Relaxed structures: Pnma GeSe(001) on Cmc21 HfGeTe4(010)

3 cells of GeSe(001) on 3 of HfGeTe4(010), with [010] along [10-1]; the film is strained by +3.8% and +2.5% in the plane and −4.0% along its normal. The learned potential PET-MAD placed the film on the substrate, for up to three pairs of terminations. DFT then relaxed up to 6 Å on each side of the interface, with the rest of the substrate held and the rest of the film rigid, and the same atoms of each slab alone.

The interface (78 Ge, 18 Hf, 60 Se and 72 Te atoms), relaxed in r2SCAN+rVV10:
228
Lattice="3.9803 11.0356 0 -11.9408 0 0 0 0 61.44" pbc="T T F"
Te -7.958 10.693 6.899
Te -3.978 10.693 6.899
Te 0.003 10.693 6.899
Te -7.959 2.099 8.144
Te -3.979 2.099 8.144
Te 0.002 2.099 8.144
Te -5.976 8.017 8.486
Te -1.996 8.017 8.486
Te 1.984 8.017 8.486
Hf -9.952 0.031 9.026
Hf -5.972 0.031 9.026
Hf -1.992 0.031 9.026
Te -9.951 4.679 10.151
Te -5.971 4.679 10.151
Te -1.991 4.679 10.151
Ge -7.963 7.636 10.25
Ge -3.983 7.636 10.25
Ge -0.003 7.636 10.25
Ge -9.952 2.111 10.928
Ge -5.972 2.111 10.928
Ge -1.992 2.111 10.928
Te -7.961 10.209 11.033
Te -3.981 10.209 11.033
Te -0.001 10.209 11.033
Hf -7.961 5.528 12.153
Hf -3.98 5.528 12.153
Hf 0 5.528 12.153
Te -7.961 2.525 12.676
Te -3.98 2.525 12.676
Te 0 2.525 12.676
Te -5.97 7.589 12.984
Te -1.99 7.589 12.984
Te 1.99 7.589 12.984
Te -9.951 5.193 14.318
Te -5.97 5.193 14.318
Te -1.99 5.193 14.318
Te -5.97 10.711 14.936
Te -1.99 10.711 14.936
Te 1.99 10.711 14.936
Te -9.951 2.071 16.27
Te -5.97 2.071 16.27
Te -1.99 2.071 16.27
Te -7.961 8.043 16.578
Te -3.98 8.043 16.578
Te 0 8.043 16.578
Hf -7.961 0.01 17.101
Hf -3.98 0.01 17.101
Hf 0 0.01 17.101
Te -7.961 4.68 18.25
Te -3.98 4.68 18.25
Te 0 4.68 18.25
Ge -5.97 7.607 18.324
Ge -1.99 7.607 18.324
Ge 1.99 7.607 18.324
Ge -7.961 2.09 19.027
Ge -3.98 2.09 19.027
Ge 0 2.09 19.027
Te -5.97 10.198 19.101
Te -1.99 10.198 19.101
Te 1.99 10.198 19.101
Hf -5.97 5.528 20.25
Hf -1.99 5.528 20.25
Hf 1.99 5.528 20.25
Te -9.951 2.525 20.774
Te -5.97 2.525 20.774
Te -1.99 2.525 20.774
Te -7.961 7.589 21.082
Te -3.98 7.589 21.082
Te 0 7.589 21.082
Te -7.961 5.193 22.416
Te -3.98 5.193 22.416
Te 0 5.193 22.416
Te -7.961 10.711 23.033
Te -3.98 10.711 23.033
Te 0 10.711 23.033
Te -7.961 2.071 24.367
Te -3.98 2.071 24.367
Te 0 2.071 24.367
Te -5.97 8.043 24.675
Te -1.99 8.043 24.675
Te 1.99 8.043 24.675
Hf -9.95 0.006 25.199
Hf -5.968 0.007 25.195
Hf -1.992 0.007 25.201
Te -9.958 4.66 26.328
Te -5.949 4.674 26.325
Te -1.99 4.667 26.324
Ge -7.963 7.618 26.416
Ge -3.978 7.62 26.417
Ge -0.001 7.622 26.422
Ge -9.955 2.082 27.14
Ge -5.958 2.088 27.121
Ge -1.993 2.083 27.138
Te -7.955 10.199 27.201
Te -3.976 10.203 27.199
Te 0.001 10.204 27.197
Hf -7.95 5.522 28.298
Hf -3.959 5.538 28.327
Hf -0.031 5.529 28.318
Te -7.939 2.491 28.875
Te -3.979 2.512 28.89
Te -0.011 2.492 28.901
Te 1.984 7.609 29.108
Te -5.979 7.595 29.184
Te -2.001 7.599 29.201
Te -9.95 5.131 30.384
Te -5.942 5.175 30.463
Te -1.972 5.191 30.499
Ge -6.921 10.313 32.236
Ge -9.607 2.967 32.377
Ge -8.268 6.714 32.383
Se -1.084 0.033 33.405
Se 0.219 3.692 33.475
Se 1.515 7.426 33.497
Se -9.323 0.776 33.636
Se -8.065 4.497 33.709
Se -6.649 8.271 33.761
Ge -5.643 3.647 33.903
Ge -4.281 7.366 33.901
Ge -2.894 10.989 33.951
Ge -0.175 1.734 35.141
Ge 2.471 9.16 35.145
Ge 1.123 5.486 35.171
Se -6.403 1.862 35.613
Se -2.516 2.608 35.586
Se -5.079 5.54 35.557
Se -1.225 6.298 35.6
Se -3.707 9.225 35.635
Se 0.123 9.998 35.604
Ge -8.797 2.706 36.233
Ge -7.461 6.404 36.218
Ge -6.116 10.074 36.198
Ge -3.39 0.867 37.296
Ge -2.071 4.518 37.286
Ge -0.739 8.22 37.291
Se -1.053 0.012 37.887
Se -9.169 0.782 37.903
Se 0.274 3.691 37.887
Se -7.848 4.462 37.875
Se 1.601 7.369 37.887
Se -6.519 8.135 37.871
Ge -5.498 3.612 38.363
Ge -4.171 7.291 38.363
Ge -2.844 10.969 38.363
Ge -0.189 1.772 39.583
Ge 1.138 5.451 39.583
Ge 2.465 9.13 39.583
Se -6.355 1.851 40.058
Se -2.546 2.633 40.09
Se -5.028 5.529 40.058
Se -1.219 6.312 40.09
Se -3.701 9.208 40.058
Se 0.108 9.99 40.09
Ge -8.705 2.716 40.556
Ge -7.378 6.394 40.556
Ge -6.051 10.073 40.556
Ge -3.406 0.873 41.782
Ge -2.079 4.552 41.782
Ge -0.752 8.23 41.782
Se -9.178 0.794 42.249
Se -7.851 4.473 42.249
Se -6.524 8.151 42.249
Se -1.053 0.012 42.278
Se 0.274 3.691 42.278
Se 1.601 7.369 42.278
Ge -5.498 3.612 42.754
Ge -4.171 7.291 42.754
Ge -2.844 10.969 42.754
Ge -0.189 1.772 43.973
Ge 1.138 5.451 43.973
Ge 2.465 9.13 43.973
Se -6.355 1.851 44.449
Se -5.028 5.529 44.449
Se -3.701 9.208 44.449
Se -2.546 2.633 44.481
Se -1.219 6.312 44.481
Se 0.108 9.99 44.481
Ge -8.705 2.716 44.946
Ge -7.378 6.394 44.946
Ge -6.051 10.073 44.946
Ge -3.406 0.873 46.173
Ge -2.079 4.552 46.173
Ge -0.752 8.23 46.173
Se -9.178 0.794 46.64
Se -7.851 4.473 46.64
Se -6.524 8.151 46.64
Se -1.053 0.012 46.669
Se 0.274 3.691 46.669
Se 1.601 7.369 46.669
Ge -5.498 3.612 47.145
Ge -4.171 7.291 47.145
Ge -2.844 10.969 47.145
Ge -0.189 1.772 48.364
Ge 1.138 5.451 48.364
Ge 2.465 9.13 48.364
Se -6.355 1.851 48.839
Se -5.028 5.529 48.839
Se -3.701 9.208 48.839
Se -2.546 2.633 48.872
Se -1.219 6.312 48.872
Se 0.108 9.99 48.872
Ge -8.676 2.704 49.468
Ge -7.349 6.383 49.468
Ge -6.023 10.061 49.468
Ge -3.484 0.897 50.529
Ge -2.157 4.575 50.529
Ge -0.831 8.254 50.529
Se -1.109 0.025 51.136
Se -9.121 0.783 51.148
Se 0.218 3.703 51.136
Se -7.794 4.462 51.148
Se 1.545 7.382 51.136
Se -6.468 8.14 51.148
Ge -5.444 3.619 51.645
Ge -4.117 7.297 51.645
Ge -2.791 10.976 51.645
Ge -0.255 1.79 52.791
Ge 1.072 5.468 52.791
Ge 2.398 9.147 52.791
Se -2.659 2.646 53.172
Se -1.332 6.325 53.172
Se -0.005 10.003 53.172
Se -6.347 1.872 53.327
Se -5.021 5.55 53.327
Se -3.694 9.229 53.327
Ge -4.255 1.137 54.537
Ge -2.929 4.816 54.537
Ge -1.602 8.495 54.537

The strained slab of Pnma GeSe(001) alone (60 Ge and 60 Se atoms), relaxed in r2SCAN+rVV10:
120
Lattice="3.9803 11.0356 0 -11.9408 0 0 0 0 35.84" pbc="T T F"
Ge -9.561 2.965 6.794
Ge -8.232 6.642 6.795
Ge -6.907 10.322 6.794
Se -1.052 0.023 7.973
Se 0.275 3.701 7.974
Se 1.604 7.379 7.975
Se -9.323 0.806 8.182
Se -7.996 4.484 8.182
Se -6.668 8.164 8.182
Ge -5.585 3.627 8.484
Ge -4.258 7.306 8.484
Ge -2.932 10.985 8.483
Ge -0.146 1.769 9.67
Ge 1.182 5.447 9.67
Ge 2.509 9.126 9.67
Se -2.499 2.607 10.12
Se -1.172 6.284 10.121
Se 0.156 9.965 10.121
Se -6.404 1.845 10.16
Se -5.076 5.524 10.16
Se -3.75 9.203 10.16
Ge -8.794 2.711 10.752
Ge -7.467 6.389 10.752
Ge -6.14 10.069 10.753
Ge -3.378 0.847 11.812
Ge -2.052 4.524 11.812
Ge -0.724 8.203 11.811
Se -9.176 0.769 12.417
Se 0.278 3.677 12.43
Se -7.849 4.447 12.417
Se 1.604 7.356 12.43
Se -6.522 8.126 12.417
Se 2.931 11.034 12.43
Ge -5.494 3.599 12.906
Ge -4.167 7.278 12.906
Ge -2.841 10.956 12.906
Ge -0.185 1.759 14.125
Ge 1.142 5.438 14.125
Ge 2.468 9.116 14.125
Se -6.351 1.837 14.601
Se -2.542 2.62 14.633
Se -5.025 5.516 14.601
Se -1.215 6.298 14.633
Se -3.698 9.195 14.601
Se 0.111 9.977 14.633
Ge -8.701 2.703 15.098
Ge -7.374 6.381 15.098
Ge -6.048 10.06 15.098
Ge -3.402 0.86 16.325
Ge -2.076 4.539 16.325
Ge -0.749 8.217 16.325
Se -9.174 0.781 16.792
Se 0.278 3.677 16.821
Se -7.847 4.46 16.792
Se 1.604 7.356 16.821
Se -6.52 8.138 16.792
Se 2.931 11.034 16.821
Ge -5.494 3.599 17.297
Ge -4.167 7.278 17.297
Ge -2.841 10.956 17.297
Ge -0.185 1.759 18.516
Ge 1.142 5.438 18.516
Ge 2.468 9.116 18.516
Se -6.351 1.837 18.991
Se -2.542 2.62 19.023
Se -5.025 5.516 18.991
Se -1.215 6.298 19.023
Se -3.698 9.195 18.991
Se 0.111 9.977 19.023
Ge -8.701 2.703 19.489
Ge -7.374 6.381 19.489
Ge -6.048 10.06 19.489
Ge -3.402 0.86 20.715
Ge -2.076 4.539 20.715
Ge -0.749 8.217 20.715
Se -9.174 0.781 21.183
Se 0.278 3.677 21.211
Se -7.847 4.46 21.183
Se 1.604 7.356 21.211
Se -6.52 8.138 21.183
Se 2.931 11.034 21.211
Ge -5.494 3.599 21.687
Ge -4.167 7.278 21.687
Ge -2.841 10.956 21.687
Ge -0.185 1.759 22.907
Ge 1.142 5.438 22.907
Ge 2.468 9.116 22.907
Se -6.351 1.837 23.382
Se -2.542 2.62 23.414
Se -5.025 5.516 23.382
Se -1.215 6.298 23.414
Se -3.698 9.195 23.382
Se 0.111 9.977 23.414
Ge -8.672 2.691 24.011
Ge -7.346 6.37 24.011
Ge -6.019 10.048 24.011
Ge -3.48 0.883 25.072
Ge -2.154 4.562 25.072
Ge -0.827 8.241 25.072
Se -1.105 0.011 25.679
Se -9.117 0.77 25.691
Se 0.222 3.69 25.679
Se -7.791 4.448 25.691
Se 1.549 7.368 25.679
Se -6.464 8.127 25.691
Ge -5.44 3.605 26.188
Ge -4.114 7.284 26.188
Ge -2.787 10.962 26.188
Ge -0.251 1.777 27.334
Ge 1.075 5.455 27.334
Ge 2.402 9.134 27.334
Se -2.655 2.633 27.714
Se -1.328 6.312 27.714
Se -0.001 9.99 27.714
Se -6.344 1.859 27.87
Se -5.017 5.537 27.87
Se -3.69 9.216 27.87
Ge -4.252 1.124 29.079
Ge -2.925 4.803 29.079
Ge -1.598 8.481 29.079
